Relaxed point defects in ZnSiAl2P4 (I-42m)

Each is one defect in a periodic cell, named by the atoms that it adds and removes. Nearby atoms may have rearranged, and its site needn't be the most stable one. Unless it was free, the lattice is the bulk crystal's, which may come from another functional.

One interstitial P atom (Al12P25Si6Zn6, charge +2, atomic moments summing to 0.5 μB), loosely relaxed in r2SCAN:
49
Lattice="2.7163 -8.1488 -5.3541 2.7163 8.1488 -5.3541 8.1488 -2.7163 5.3541" pbc="T T T"
Al 5.343 -2.674 -7.984
Al 8.127 0.012 -8.025
P 4.372 1.089 -6.834
P 4.06 -4.112 -6.656
P 6.775 -1.359 -6.65
Si 5.389 -5.416 -5.381
Zn 8.131 -2.749 -5.314
Zn 13.528 -2.695 -5.334
Si 5.492 -0.109 -5.328
Si 10.808 0.008 -5.346
Zn 3.774 2.713 -5.343
Zn 8.074 2.686 -5.348
P 4.128 -6.742 -4.083
P 6.665 -4.112 -4.056
P 4.047 -1.294 -4.08
P 12.113 -4.075 -3.991
P 9.509 -1.282 -4.049
P 6.668 1.297 -4.045
P 4.263 4.332 -3.919
Al 2.778 -5.393 -2.753
Al 8.032 -5.405 -2.651
Al 5.335 -2.719 -2.709
Al 8.02 -0.063 -2.699
Al 2.682 0.043 -2.717
Al 10.854 2.693 -2.65
Al 8.101 5.464 -2.652
Al 10.731 -2.688 -2.633
Al 5.462 2.742 -2.617
P 3.969 1.461 -1.352
P 9.407 -9.44 -1.277
P 6.783 -6.839 -1.275
P 3.979 -4 -1.281
P 9.352 -4.019 -1.266
P 1.364 -1.368 -1.315
P 6.702 -1.433 -1.296
P 9.225 1.479 -1.276
P 6.839 4.044 -1.258
P 9.774 -0.561 -0.654
Zn 10.78 -5.433 0.004
Si 7.927 -2.825 0
Si 2.762 -2.592 -0.013
Zn 5.376 0.065 -0.031
Si 8.044 2.795 0.134
P 9.406 -6.861 1.331
P 9.178 -1.424 1.292
P 4.049 -1.336 1.308
P 6.723 1.463 1.326
P 6.717 -4.1 1.378
Al 8.004 0.099 2.726

One interstitial P atom (Al12P25Si6Zn6, charge -2, atomic moments summing to 0.4 μB), loosely relaxed in r2SCAN:
49
Lattice="2.7163 -8.1488 -5.3541 2.7163 8.1488 -5.3541 8.1488 -2.7163 5.3541" pbc="T T T"
Al 5.44 -2.756 -8.026
P 4.113 -4.177 -6.687
P 6.763 -1.29 -6.689
P 4.106 1.274 -6.715
Si 5.417 -5.451 -5.355
Zn 8.155 -2.741 -5.372
Si 5.429 -0.003 -5.395
Zn 7.887 2.99 -5.159
Zn 3.009 7.922 -5.165
P 6.762 -4.177 -4.06
P 4.124 -1.304 -4.088
P 9.579 -1.293 -4.113
P 4.098 4.117 -4.114
P 4.237 -6.773 -3.973
P 12.203 -4.18 -4.05
P 6.658 1.312 -4.016
Al 2.704 -5.476 -2.75
Al 10.842 -2.755 -2.747
Al 5.44 -2.741 -2.725
Al 2.703 0.023 -2.723
Al 8.157 0.004 -2.747
Al 5.404 2.77 -2.681
Al 5.616 -8.077 -2.56
Al 8.062 -5.593 -2.611
P 8.172 -8.105 -2.29
P 9.42 -4.053 -1.359
P 3.954 -4.01 -1.387
P 1.418 -1.46 -1.405
P 6.847 -1.411 -1.362
P 9.481 1.436 -1.408
P 6.89 4.098 -1.395
P 4.007 1.435 -1.331
P 9.786 -9.729 -1.011
P 6.542 -6.545 -0.967
Si 8.171 -8.144 -0.112
Zn 10.865 -5.442 -0.057
Si 2.671 -2.739 -0.112
Si 8.138 -2.721 -0.051
Zn 10.833 -0.012 -0.055
Si 8.197 2.768 -0.127
Zn 5.437 0.01 -0.014
P 9.463 -6.863 1.235
P 3.945 -1.455 1.208
P 6.926 1.493 1.202
P 6.803 -3.892 1.328
P 9.415 -1.396 1.269
Al 8.132 -5.42 2.544
Al 5.519 -2.487 2.745
Al 8.022 -0.074 2.724

One interstitial Zn atom (Al12P24Si6Zn7, charge +2), relaxed in r2SCAN:
49
Lattice="2.7163 -8.1488 -5.3541 2.7163 8.1488 -5.3541 8.1488 -2.7163 5.3541" pbc="T T T"
Al 5.453 -2.73 -8.062
Al 5.434 2.688 -8.055
Al 8.043 -0.039 -8.044
P 4.149 1.288 -6.679
P 4.176 -4.115 -6.638
P 6.729 -1.34 -6.648
Si 5.473 -5.436 -5.362
Zn 8.163 -2.727 -5.36
Si 5.436 -0.013 -5.374
Zn 2.745 2.691 -5.376
Si 5.4 5.368 -5.447
Zn 2.751 -2.717 -5.342
Si 10.869 -0.022 -5.289
Zn 8.082 2.764 -5.337
Zn 2.792 8.063 -5.345
P 4.131 -6.735 -4.095
P 6.763 -4.133 -4.053
P 12.177 -4.141 -4.075
P 4.154 -1.306 -4.057
P 6.763 1.274 -4.079
P 4.143 4.112 -4.076
P 9.559 -1.334 -4.045
Zn 8.153 -8.159 -2.885
Al 8.2 -5.325 -2.658
Al 5.454 -2.714 -2.703
Al 10.89 -2.723 -2.686
Al 2.748 -0.015 -2.697
Al 8.161 -0.011 -2.69
Al 5.449 2.684 -2.723
Al 8.134 5.3 -2.696
P 4.032 -4.029 -1.363
P 1.424 -1.438 -1.361
P 9.444 -9.458 -1.328
P 6.869 -6.875 -1.329
P 9.507 -3.998 -1.27
P 6.869 -1.431 -1.315
P 4.037 1.411 -1.32
P 9.483 1.384 -1.328
P 6.822 3.978 -1.306
Zn 5.448 -0.017 -0.112
Si 8.205 2.722 -0.078
Si 8.172 -2.711 -0.002
P 9.484 -6.855 1.287
P 6.87 -4.05 1.265
P 3.97 -1.492 1.306
P 9.489 -1.426 1.294
P 6.932 1.464 1.342
Al 8.158 -5.468 2.644
Al 8.285 0.003 2.691

One interstitial Al atom (Al13P24Si6Zn6, charge +3), relaxed in r2SCAN:
49
Lattice="2.7163 -8.1488 -5.3541 2.7163 8.1488 -5.3541 8.1488 -2.7163 5.3541" pbc="T T T"
Al 5.437 -2.713 -8.049
Al 7.984 -0.015 -8.029
Al 5.41 2.711 -8.035
P 4.128 1.313 -6.664
P 4.165 -4.091 -6.616
P 6.707 -1.326 -6.63
Si 5.412 0.007 -5.365
Zn 2.737 2.72 -5.36
Si 5.384 5.383 -5.445
Si 5.461 -5.419 -5.35
Zn 2.737 -2.698 -5.33
Zn 8.146 -2.705 -5.349
Si 10.853 -0.004 -5.258
Zn 8.042 2.8 -5.303
Zn 2.795 8.042 -5.298
P 4.102 -6.708 -4.088
P 12.142 -4.134 -4.055
P 4.133 -1.284 -4.051
P 6.746 1.287 -4.072
P 4.139 4.142 -4.061
P 6.741 -4.106 -4.046
P 9.539 -1.319 -4.036
Al 8.145 -8.15 -2.838
Al 5.434 -2.684 -2.7
Al 10.871 -2.698 -2.668
Al 2.732 0.002 -2.693
Al 8.143 0.008 -2.682
Al 5.43 2.694 -2.717
Al 10.858 2.692 -2.688
Al 8.119 5.269 -2.678
Al 8.18 -5.263 -2.645
P 4.024 -4.003 -1.353
P 9.417 -9.436 -1.335
P 6.866 -6.868 -1.344
P 1.413 -1.416 -1.347
P 6.858 -1.419 -1.31
P 4.014 1.426 -1.314
P 9.461 1.394 -1.309
P 6.792 3.981 -1.285
P 9.493 -3.976 -1.249
Zn 5.438 0.003 -0.148
Si 8.19 2.735 -0.072
Si 8.157 -2.688 0.013
P 9.468 -6.832 1.298
P 6.863 -4.042 1.274
P 3.977 -1.453 1.346
P 9.48 -1.403 1.301
P 6.889 1.457 1.379
Al 8.31 0.017 2.711

One interstitial Al atom (Al13P24Si6Zn6, charge +2, atomic moments summing to 0.4 μB), relaxed in r2SCAN:
49
Lattice="2.7163 -8.1488 -5.3541 2.7163 8.1488 -5.3541 8.1488 -2.7163 5.3541" pbc="T T T"
Al 5.439 -2.717 -8.046
Al 8.016 -0.011 -8.031
Al 5.419 2.709 -8.03
P 4.13 1.304 -6.663
P 4.153 -4.105 -6.637
P 6.713 -1.319 -6.634
Si 5.448 -5.423 -5.358
Zn 8.15 -2.707 -5.355
Si 5.414 0.003 -5.353
Zn 2.728 2.717 -5.372
Si 5.381 5.385 -5.428
Zn 2.733 -2.704 -5.346
Si 10.856 -0.003 -5.254
Zn 8.054 2.777 -5.293
Zn 2.788 8.071 -5.289
P 4.119 -6.708 -4.067
P 6.736 -4.11 -4.057
P 4.123 4.13 -4.067
P 12.164 -4.126 -4.048
P 4.126 -1.296 -4.047
P 9.539 -1.318 -4.029
P 6.733 1.289 -4.049
Al 8.148 -8.142 -2.783
Al 8.159 -5.308 -2.662
Al 5.428 -2.702 -2.695
Al 10.871 -2.709 -2.67
Al 2.723 -0.002 -2.69
Al 8.146 0.011 -2.676
Al 5.428 2.712 -2.706
Al 8.136 5.312 -2.687
P 9.457 -9.462 -1.3
P 6.824 -6.839 -1.298
P 4.019 -4.014 -1.333
P 9.478 -3.994 -1.273
P 1.406 -1.412 -1.334
P 6.855 -1.419 -1.322
P 4.011 1.435 -1.327
P 9.472 1.408 -1.324
P 6.817 4.006 -1.299
Zn 5.436 0.011 -0.15
Si 8.206 2.752 -0.071
Si 8.152 -2.699 -0.001
P 9.479 -6.83 1.301
P 6.859 -4.033 1.278
P 4.007 -1.421 1.314
P 9.474 -1.415 1.292
P 6.867 1.437 1.337
Al 8.151 -5.445 2.66
Al 8.275 0.005 2.687

One interstitial Si atom (Al12P24Si7Zn6, charge +4), relaxed in r2SCAN:
49
Lattice="2.7163 -8.1488 -5.3541 2.7163 8.1488 -5.3541 8.1488 -2.7163 5.3541" pbc="T T T"
Al 5.441 -2.714 -8.053
Al 7.948 -0.023 -8.032
Al 5.391 2.705 -8.045
P 4.13 1.314 -6.66
P 4.178 -4.076 -6.601
P 6.695 -1.331 -6.625
Zn 8.138 -2.705 -5.353
Si 5.408 0.005 -5.365
Zn 2.747 2.719 -5.36
Si 5.464 -5.411 -5.342
Zn 2.743 -2.689 -5.323
Zn 7.988 2.866 -5.26
Zn 2.832 7.974 -5.257
Si 10.842 -0.007 -5.241
P 4.085 -6.706 -4.103
P 12.116 -4.148 -4.053
P 6.757 1.28 -4.085
P 4.158 4.153 -4.063
P 6.741 -4.101 -4.041
P 4.135 -1.279 -4.043
P 9.529 -1.329 -4.039
Si 8.147 -8.152 -2.887
Al 5.443 -2.67 -2.698
Al 10.869 -2.687 -2.663
Al 2.743 0.007 -2.686
Al 8.144 0.005 -2.684
Al 5.437 2.684 -2.727
Al 10.852 2.675 -2.692
Al 8.106 5.229 -2.674
Al 8.191 -5.221 -2.634
P 9.354 -9.386 -1.407
P 6.918 -6.925 -1.427
P 4.022 -4.001 -1.382
P 1.412 -1.421 -1.366
P 6.865 -1.412 -1.289
P 4.019 1.432 -1.298
P 9.464 1.378 -1.309
P 6.775 3.965 -1.276
P 9.506 -3.96 -1.232
Zn 5.442 0.011 -0.159
Si 2.66 -2.78 -0.131
Si 8.193 2.727 -0.1
Si 8.17 -2.677 0.024
P 9.467 -6.828 1.285
P 6.875 -4.043 1.272
P 9.491 -1.395 1.312
P 3.973 -1.46 1.398
P 6.899 1.466 1.451
Al 8.345 0.024 2.731

One interstitial Si atom (Al12P24Si7Zn6, charge +3, atomic moments summing to 0.5 μB), relaxed in r2SCAN:
49
Lattice="2.7163 -8.1488 -5.3541 2.7163 8.1488 -5.3541 8.1488 -2.7163 5.3541" pbc="T T T"
Al 5.436 -2.713 -8.049
Al 7.991 -0.014 -8.039
Al 5.411 2.707 -8.028
P 4.127 1.309 -6.661
P 4.154 -4.096 -6.628
P 6.709 -1.322 -6.637
Si 5.453 -5.417 -5.358
Zn 8.145 -2.703 -5.358
Si 5.414 0.005 -5.363
Zn 2.737 2.718 -5.364
Si 5.379 5.376 -5.441
Zn 2.737 -2.699 -5.336
Zn 8.035 2.808 -5.28
Zn 2.805 8.039 -5.286
Si 10.852 -0.002 -5.226
P 4.106 -6.704 -4.084
P 6.734 -4.103 -4.058
P 12.144 -4.128 -4.052
P 4.131 -1.289 -4.053
P 6.744 1.283 -4.064
P 4.134 4.139 -4.058
P 9.531 -1.324 -4.028
Si 8.144 -8.148 -2.796
Al 8.169 -5.271 -2.664
Al 5.432 -2.687 -2.701
Al 10.868 -2.701 -2.664
Al 2.735 0.001 -2.694
Al 8.143 0.01 -2.675
Al 5.432 2.7 -2.716
Al 10.86 2.692 -2.682
Al 8.127 5.277 -2.686
P 9.412 -9.427 -1.335
P 6.867 -6.875 -1.341
P 4.026 -4.004 -1.348
P 9.487 -3.989 -1.261
P 1.417 -1.415 -1.345
P 6.859 -1.421 -1.313
P 4.012 1.434 -1.32
P 9.463 1.395 -1.308
P 6.799 3.99 -1.289
Zn 5.437 0.009 -0.159
Si 8.198 2.747 -0.073
Si 8.16 -2.693 0.003
P 9.479 -6.825 1.307
P 6.872 -4.041 1.275
P 4.012 -1.422 1.341
P 9.482 -1.412 1.295
P 6.858 1.426 1.366
Al 8.303 0.01 2.691

P in place of one Zn atom (Al12P25Si6Zn5, charge +3), relaxed in r2SCAN:
48
Lattice="2.7163 -8.1488 -5.3541 2.7163 8.1488 -5.3541 8.1488 -2.7163 5.3541" pbc="T T T"
P 5.437 -0.002 -10.701
Al 5.498 -2.717 -8.003
Al 8.152 -0.082 -7.992
Al 5.35 2.741 -7.99
P 4.106 -4.098 -6.676
P 6.721 -1.309 -6.608
P 4.119 1.303 -6.634
Si 5.425 -5.426 -5.439
Zn 2.721 2.732 -5.357
Zn 8.139 2.702 -5.368
Zn 8.103 -2.764 -5.327
Si 5.407 0.002 -5.325
Si 10.838 -0.002 -5.278
Si 5.446 5.434 -5.267
P 4.051 -6.79 -4.092
P 12.236 -4.062 -4.096
P 6.739 1.304 -4.064
P 6.66 -4.197 -4.015
P 4.091 -1.311 -4.033
P 9.528 -1.328 -4.049
P 4.122 4.126 -4.038
Al 8.158 -5.44 -2.687
Al 5.41 -2.703 -2.674
Al 10.848 -2.652 -2.652
Al 8.126 -0.001 -2.687
Al 2.729 0.077 -2.708
Al 5.446 2.705 -2.693
Al 10.793 2.714 -2.715
Al 8.154 5.35 -2.7
P 6.877 -6.89 -1.335
P 3.975 -3.979 -1.313
P 9.466 -4.028 -1.335
P 6.838 -1.412 -1.32
P 1.352 -1.341 -1.258
P 4.038 1.413 -1.304
P 9.466 1.4 -1.322
P 6.824 4.023 -1.3
P 9.528 -9.514 -1.249
Si 8.16 2.71 -0.085
Zn 10.855 -5.407 -0.008
Si 8.16 -2.706 -0.047
Zn 5.48 0.021 -0.012
P 6.852 -4.019 1.247
P 9.459 -6.818 1.306
P 4.073 -1.389 1.326
P 9.458 -1.408 1.266
P 6.898 1.451 1.312
Al 8.223 0.012 2.632

Zn in place of one P atom (Al12P23Si6Zn7, charge +1), relaxed in r2SCAN:
48
Lattice="2.7163 -8.1488 -5.3541 2.7163 8.1488 -5.3541 8.1488 -2.7163 5.3541" pbc="T T T"
Al 5.437 -2.661 -8.097
Al 8.074 -0.052 -7.826
Al 5.34 2.658 -7.824
P 4.117 -4.036 -6.793
P 6.673 -1.359 -6.573
P 4.036 1.25 -6.561
Si 5.475 -5.364 -5.608
Zn 8.156 -2.74 -5.307
Si 5.394 -0.023 -5.296
Si 10.857 0.018 -5.311
Zn 4.213 -6.635 -4.171
P 6.696 -4.16 -4.093
P 12.112 -4.104 -4.057
P 6.761 1.297 -4.08
P 4.13 4.174 -4.085
P 4.085 -1.329 -4.036
P 9.548 -1.293 -4.035
Al 5.495 2.77 -2.769
Al 8.114 -5.435 -2.724
Al 5.417 -2.743 -2.712
Al 10.812 -2.719 -2.657
Al 8.133 0.009 -2.668
Al 2.727 0.056 -2.721
P 4.101 1.469 -1.455
P 9.46 -9.353 -1.317
P 6.847 -6.822 -1.288
P 4.022 -4.005 -1.281
P 9.409 -4.043 -1.313
P 6.807 -1.42 -1.326
P 1.441 -1.347 -1.308
P 9.455 1.442 -1.322
P 6.842 4.073 -1.335
Zn 10.613 5.26 -0.222
Zn 5.405 0.047 -0.068
Zn 5.446 -5.413 0.017
Zn 10.87 -5.437 -0.039
Si 2.711 -2.67 0.005
Si 8.123 -2.707 -0.028
Zn 10.814 0.044 0.036
Si 8.122 2.739 -0.046
P 6.81 1.44 1.243
P 9.527 -6.885 1.323
P 6.833 -3.984 1.313
P 9.413 -1.401 1.288
P 3.957 -1.289 1.3
Al 8.143 0.067 2.608
Al 8.168 -5.408 2.672
Al 5.417 -2.64 2.672

Zn in place of one P atom (Al12P23Si6Zn7, charge +3), relaxed in r2SCAN:
48
Lattice="2.7163 -8.1488 -5.3541 2.7163 8.1488 -5.3541 8.1488 -2.7163 5.3541" pbc="T T T"
Al 5.473 -2.684 -8.099
Al 8.369 -0.275 -7.759
Al 5.235 2.861 -7.758
P 4.135 -4.074 -6.734
P 6.687 -1.316 -6.628
P 4.088 1.242 -6.629
Si 5.504 -5.33 -5.468
Zn 8.163 -2.732 -5.352
Zn 2.75 -2.637 -5.407
Si 5.429 0.012 -5.302
Si 10.82 0.009 -5.327
Zn 8.133 2.71 -5.299
Si 5.445 5.431 -5.308
Zn 3.182 -5.904 -4.938
P 4.138 4.118 -4.056
P 12.114 -4.157 -4.023
P 6.713 -4.129 -4.039
P 4.119 -1.299 -4.041
P 9.544 -1.298 -4.046
P 6.741 1.304 -4.027
Al 8.161 -5.429 -2.712
Al 5.431 -2.69 -2.684
Al 10.822 -2.719 -2.687
Al 2.724 0.03 -2.698
Al 8.143 0.001 -2.662
Al 5.445 2.727 -2.672
P 9.499 -9.362 -1.284
P 6.851 -6.797 -1.287
P 4.059 -4 -1.27
P 9.432 -4.021 -1.325
P 1.469 -1.406 -1.295
P 6.841 -1.416 -1.307
P 4.023 1.41 -1.305
P 9.475 1.408 -1.313
P 6.858 4.031 -1.305
Zn 10.656 5.151 -0.187
Si 8.148 -2.714 -0.022
Zn 5.458 0.013 -0.034
Zn 10.849 0.009 0.015
Si 8.139 2.695 -0.032
P 9.511 -6.844 1.26
P 6.885 -4.039 1.295
P 4.075 -1.4 1.296
P 9.454 -1.425 1.288
P 6.826 1.421 1.265
Al 8.174 0.043 2.575
Al 8.169 -5.416 2.709
Al 5.485 -2.766 2.68

Zn in place of one P atom (Al12P23Si6Zn7, charge -1), relaxed in r2SCAN:
48
Lattice="2.7163 -8.1488 -5.3541 2.7163 8.1488 -5.3541 8.1488 -2.7163 5.3541" pbc="T T T"
Al 5.434 -2.658 -8.089
Al 5.636 2.458 -7.863
Al 7.949 0.232 -7.809
P 4.17 -4.071 -6.739
P 6.707 -1.324 -6.597
P 4.104 1.244 -6.585
Si 5.518 -5.378 -5.46
Zn 2.749 -2.764 -5.342
Zn 8.193 -2.7 -5.328
Si 5.401 -0.053 -5.288
Zn 4.108 -6.83 -4.384
P 6.791 -4.101 -4.066
P 12.105 -4.146 -4.096
P 6.766 1.278 -4.065
P 4.131 4.166 -4.083
P 4.106 -1.338 -3.985
P 9.6 -1.298 -4.033
Al 5.472 2.742 -2.754
Al 8.148 -5.436 -2.682
Al 5.447 -2.761 -2.667
Al 10.87 -2.743 -2.667
Al 2.705 0.02 -2.662
Al 8.153 -0.02 -2.668
P 9.434 -9.443 -1.37
P 1.368 -1.415 -1.352
P 4.092 1.457 -1.409
P 9.462 -4.043 -1.281
P 6.831 -1.426 -1.288
P 9.456 1.414 -1.326
P 6.837 4.047 -1.345
P 6.914 -6.826 -1.224
P 4.038 -4.004 -1.243
Zn 10.722 5.356 -0.074
Si 8.228 -8.165 0.031
Zn 5.472 -5.412 0.035
Si 8.149 -2.727 0.003
Si 2.687 -2.648 -0.019
Zn 5.376 0.013 -0.014
Zn 10.855 0.018 0.008
Si 8.114 2.708 -0.033
P 6.85 -3.995 1.339
P 9.451 -1.405 1.299
P 3.849 -1.227 1.334
P 6.814 1.399 1.275
P 9.628 -6.992 1.37
Al 8.213 -5.498 2.635
Al 5.357 -2.618 2.635
Al 8.16 0.027 2.663

Zn in place of one P atom (Al12P23Si6Zn7, charge -3), relaxed in r2SCAN:
48
Lattice="2.7163 -8.1488 -5.3541 2.7163 8.1488 -5.3541 8.1488 -2.7163 5.3541" pbc="T T T"
Al 5.414 -2.634 -8.08
P 4.152 -4.06 -6.739
P 6.741 -1.303 -6.647
P 4.08 1.317 -6.625
Si 5.386 -5.444 -5.372
Si 5.422 0.001 -5.376
Zn 2.714 -8.098 -5.323
Zn 8.152 -2.687 -5.331
Zn 4.115 -6.728 -4.076
P 6.754 -4.104 -4.092
P 12.121 -4.098 -4.114
P 4.11 -1.289 -4.051
P 9.582 -1.27 -4.052
P 6.754 1.318 -4.086
P 4.114 4.176 -4.075
Al 5.384 -8.092 -2.728
Al 2.732 -5.485 -2.72
Al 8.075 -5.442 -2.692
Al 5.408 -2.76 -2.711
Al 10.866 -2.703 -2.684
Al 2.705 0.025 -2.668
Al 8.139 0.01 -2.689
Al 5.439 2.74 -2.734
P 4.046 1.471 -1.38
P 9.432 -9.433 -1.334
P 6.839 -6.881 -1.298
P 3.963 -4.005 -1.322
P 9.43 -4.016 -1.325
P 1.384 -1.395 -1.333
P 6.814 -1.408 -1.326
P 9.42 1.44 -1.299
P 6.831 4.045 -1.332
Zn 5.429 -5.413 -0.075
Si 8.184 -8.107 0.005
Zn 10.86 -5.453 -0.012
Si 2.716 -2.669 -0.025
Si 8.127 -2.708 -0.021
Zn 5.347 0 -0.019
Zn 10.835 0.013 0.02
Si 8.086 2.728 0.011
P 6.832 -4.002 1.286
P 4.01 -1.424 1.324
P 9.41 -1.401 1.312
P 6.781 1.398 1.286
P 9.435 -6.811 1.351
Al 8.139 -5.411 2.665
Al 5.428 -2.682 2.652
Al 8.125 0.04 2.69

Zn in place of one P atom (Al12P23Si6Zn7, charge +2, atomic moments summing to 0.5 μB), relaxed in r2SCAN:
48
Lattice="2.7163 -8.1488 -5.3541 2.7163 8.1488 -5.3541 8.1488 -2.7163 5.3541" pbc="T T T"
Al 5.432 -2.692 -8.083
Al 8.193 -0.145 -7.83
Al 5.252 2.786 -7.834
P 4.094 -4.066 -6.741
P 6.667 -1.339 -6.605
P 4.055 1.257 -6.61
Si 5.548 -5.287 -5.584
Zn 8.176 -2.703 -5.339
Si 5.402 0.005 -5.311
Si 10.852 0.019 -5.328
Zn 8.144 2.731 -5.34
Zn 4.181 -6.683 -4.174
P 6.716 -4.121 -4.07
P 6.749 1.307 -4.071
P 4.121 4.151 -4.077
P 12.104 -4.136 -4.036
P 4.09 -1.3 -4.046
P 9.551 -1.278 -4.042
Al 8.138 -5.43 -2.716
Al 5.409 -2.701 -2.705
Al 10.807 -2.717 -2.676
Al 8.132 0.015 -2.674
Al 2.709 0.053 -2.719
Al 5.476 2.76 -2.742
P 4.074 1.442 -1.397
P 9.461 -9.376 -1.308
P 6.842 -6.812 -1.299
P 4.023 -4.001 -1.294
P 9.412 -4.026 -1.317
P 1.436 -1.358 -1.303
P 6.818 -1.41 -1.327
P 9.449 1.44 -1.324
P 6.836 4.057 -1.322
Zn 10.598 5.22 -0.212
Zn 10.866 -5.393 -0.033
Si 2.701 -2.69 0.008
Si 8.123 -2.703 -0.029
Zn 5.434 0.029 -0.049
Zn 10.82 0.04 0.008
Si 8.116 2.719 -0.037
P 9.492 -6.833 1.287
P 6.828 -3.99 1.293
P 9.426 -1.399 1.275
P 3.995 -1.341 1.279
P 6.815 1.425 1.262
Al 8.144 0.033 2.614
Al 8.141 -5.394 2.673
Al 5.43 -2.677 2.677

Zn in place of one P atom (Al12P23Si6Zn7, charge -2, atomic moments summing to 0.4 μB), loosely relaxed in r2SCAN:
48
Lattice="2.7163 -8.1488 -5.3541 2.7163 8.1488 -5.3541 8.1488 -2.7163 5.3541" pbc="T T T"
Al 5.418 -2.64 -8.089
Al 8.038 0.125 -7.965
Al 5.5 2.591 -7.986
P 4.147 -4.058 -6.747
P 6.721 -1.308 -6.628
P 4.082 1.287 -6.614
Si 5.436 -5.403 -5.429
Zn 2.72 -2.74 -5.359
Zn 13.497 -2.697 -5.367
Zn 8.167 -2.69 -5.333
Si 5.407 -0.016 -5.343
Zn 4.106 -6.755 -4.201
P 6.761 -4.096 -4.09
P 12.106 -4.116 -4.107
P 9.582 -1.273 -4.051
P 6.749 1.307 -4.08
P 4.116 4.179 -4.089
P 4.1 -1.302 -4.029
Al 8.102 -5.429 -2.696
Al 5.42 -2.751 -2.699
Al 10.855 -2.717 -2.683
Al 2.695 0.028 -2.668
Al 8.135 0.001 -2.686
Al 5.442 2.748 -2.748
P 9.419 -9.425 -1.358
P 4.058 1.47 -1.395
P 6.863 -6.843 -1.273
P 3.996 -4.003 -1.295
P 9.435 -4.02 -1.308
P 1.364 -1.391 -1.336
P 6.814 -1.411 -1.313
P 9.425 1.436 -1.322
P 6.825 4.049 -1.345
Si 8.19 -8.121 0.007
Zn 5.44 -5.409 -0.026
Si 2.698 -2.656 -0.034
Si 8.128 -2.709 -0.013
Zn 5.354 0.009 -0.019
Zn 10.836 0.027 0.003
Si 8.093 2.726 -0.017
P 6.83 -3.994 1.305
P 9.426 -1.395 1.297
P 3.941 -1.347 1.324
P 6.789 1.407 1.272
P 9.502 -6.875 1.352
Al 8.162 -5.436 2.648
Al 5.391 -2.653 2.638
Al 8.131 0.039 2.668

Zn in place of one Al atom (Al11P24Si6Zn7, charge -1), relaxed in r2SCAN:
48
Lattice="2.7163 -8.1488 -5.3541 2.7163 8.1488 -5.3541 8.1488 -2.7163 5.3541" pbc="T T T"
Al 5.435 -2.718 -8.028
P 4.126 -4.133 -6.66
P 6.736 -1.294 -6.661
P 4.133 1.3 -6.663
Si 5.422 -5.455 -5.353
Si 5.407 0.002 -5.365
Zn 2.733 2.692 -5.361
Zn 2.74 -8.137 -5.345
Zn 8.146 -2.711 -5.35
P 4.126 -6.728 -4.055
P 6.732 -4.134 -4.053
P 6.74 1.295 -4.056
P 4.13 4.133 -4.053
P 12.173 -4.128 -4.047
P 4.125 -1.314 -4.046
P 9.562 -1.299 -4.048
Al 5.417 -8.133 -2.704
Zn 2.718 -5.433 -2.678
Al 8.135 -5.431 -2.671
Al 5.416 -2.735 -2.661
Al 10.876 -2.706 -2.662
Al 2.715 -0.013 -2.673
Al 8.151 0.002 -2.676
Al 5.436 2.711 -2.692
P 9.447 -9.445 -1.296
P 6.83 -6.849 -1.31
P 4.017 -4.022 -1.303
P 9.449 -4.017 -1.309
P 1.411 -1.427 -1.306
P 6.845 -1.415 -1.309
P 4.028 1.414 -1.314
P 9.457 1.416 -1.3
P 6.843 4.016 -1.309
Si 8.148 -8.125 0.007
Zn 5.423 -5.41 -0.009
Zn 10.838 -5.45 0.02
Si 2.738 -2.726 -0.012
Si 8.145 -2.718 -0.002
Zn 5.434 -0.001 0.003
Si 8.151 2.719 0
P 9.448 -6.856 1.31
P 6.846 -4.015 1.314
P 4.021 -1.412 1.312
P 9.45 -1.418 1.311
P 6.843 1.419 1.309
Al 8.161 -5.449 2.657
Al 5.435 -2.709 2.68
Al 8.145 -0.005 2.681

Zn in place of one Si atom (Al12P24Si5Zn7, charge -2), relaxed in r2SCAN:
48
Lattice="2.7163 -8.1488 -5.3541 2.7163 8.1488 -5.3541 8.1488 -2.7163 5.3541" pbc="T T T"
Al 5.488 -2.718 -8.034
Al 8.135 -0.052 -8.044
Al 5.375 2.709 -8.029
P 4.132 -4.124 -6.668
P 6.774 -1.343 -6.721
P 4.078 1.335 -6.72
Si 5.427 -5.434 -5.357
Zn 8.121 -2.697 -5.396
Zn 5.432 0.002 -5.36
Si 10.836 0.005 -5.358
Zn 2.747 2.697 -5.388
Si 5.435 5.404 -5.357
Zn 2.724 -2.697 -5.329
Zn 13.563 -2.721 -5.323
Zn 8.144 2.689 -5.297
P 6.728 -4.122 -4.05
P 9.518 -1.292 -4.072
P 4.143 4.097 -4.055
P 4.123 -6.729 -4.044
P 12.159 -4.135 -4.018
P 4.082 -1.344 -4
P 6.78 1.332 -3.987
Al 8.137 -5.42 -2.675
Al 5.376 -2.719 -2.679
Al 10.854 -2.656 -2.691
Al 2.724 -0.051 -2.67
Al 8.148 0.047 -2.672
Al 5.487 2.706 -2.677
Al 10.864 2.71 -2.67
Al 8.149 5.429 -2.675
P 9.449 -9.441 -1.303
P 6.83 -6.852 -1.327
P 4.019 -4.058 -1.29
P 9.458 -4.004 -1.316
P 1.392 -1.42 -1.273
P 6.855 -1.425 -1.323
P 4.018 1.421 -1.312
P 9.467 1.421 -1.268
P 6.852 4.033 -1.277
Si 8.159 -2.706 -0.003
Zn 5.445 -0.004 -0.028
Si 8.158 2.729 0.005
P 9.433 -6.833 1.275
P 6.862 -4.008 1.307
P 4.046 -1.423 1.276
P 9.469 -1.416 1.314
P 6.841 1.42 1.303
Al 8.158 0.001 2.672
